Relaxed structures from a DFT study of gaseous HfMeF3; name: trifluoro(methyl)hafnium

They can include metastable forms and fragments. An ion may have rearranged or come apart. Learned potentials proposed many of the starting structures.

The neutral form of HfMeF3 (1 C, 3 F, 3 H and 1 Hf atoms, singlet), relaxed in ωB97X-D3(BJ):
8
pbc="F F F"
Hf -0.526 0.66 0.618
C 0.581 -0.727 -0.686
H 1.602 -0.375 -0.871
H 0.088 -0.841 -1.658
H 0.652 -1.723 -0.233
F -2.221 -0.149 0.954
F -0.685 2.305 -0.336
F 0.508 0.85 2.211

The cation of HfMeF3 (1 C, 3 F, 3 H and 1 Hf atoms, charge +1, doublet), relaxed in ωB97X-D3(BJ):
8
pbc="F F F"
Hf -0.563 0.705 0.655
C 0.701 -0.877 -0.819
H 1.687 -0.431 -0.682
H 0.145 -0.656 -1.733
H 0.446 -1.775 -0.25
F -2.162 -0.163 1.063
F -0.796 2.244 -0.371
F 0.542 0.953 2.136

The anion of HfMeF3 (1 C, 3 F, 3 H and 1 Hf atoms, charge -1, doublet), relaxed in ωB97X-D3(BJ):
8
pbc="F F F"
Hf 0.275 0.979 0.473
C -0.155 -1.088 -0.369
H 0.499 -1.757 0.22
H 0.12 -1.216 -1.422
H -1.184 -1.436 -0.223
F -0.931 0.646 2.014
F -0.508 2.718 -0.019
F 1.884 1.154 -0.675
